Relaxed structures: MnRu2Al

In MnRu2Al, every Mn atom was replaced by Ti, Fe or Hf. Each began in the structure of MnRu2Al, and the atoms and the lattice relaxed within its symmetry.

MnRu2Al (R-3m), spin-polarized, relaxed in r2SCAN:
{"group": "R-3m", "cell": {"a": 4.208, "c": 10.281}, "sites": [["Al", "3b", 0, 0, 0.5], ["Mn", "3a", 0, 0, 0], ["Ru", "6c", 0, 0, 0.2499]]}

HfRu2Al (R-3m), relaxed in r2SCAN:
{"group": "R-3m", "cell": {"a": 4.406, "c": 10.788}, "sites": [["Al", "3b", 0, 0, 0.5], ["Hf", "3a", 0, 0, 0], ["Ru", "6c", 0, 0, 0.25]]}

HfRu2Al (started in R-3m), relaxed in PBEsol:
{"group": "Fm-3m", "cell": {"a": 6.201}, "sites": [["Al", "4b", 0, 0, 0.5], ["Hf", "4a", 0, 0, 0], ["Ru", "8c", 0.25, 0.25, 0.25]]}

TiRu2Al (R-3m), held on the lattice of MnRu2Al, relaxed in r2SCAN:
{"group": "R-3m", "cell": {"a": 4.208, "c": 10.281}, "sites": [["Al", "3b", 0, 0, 0.5], ["Ru", "6c", 0, 0, 0.25], ["Ti", "3a", 0, 0, 0]]}

TiRu2Al (R-3m), held on the lattice of MnRu2Al, relaxed in PBEsol:
{"group": "R-3m", "cell": {"a": 4.176, "c": 10.201}, "sites": [["Al", "3b", 0, 0, 0.5], ["Ru", "6c", 0, 0, 0.25], ["Ti", "3a", 0, 0, 0]]}
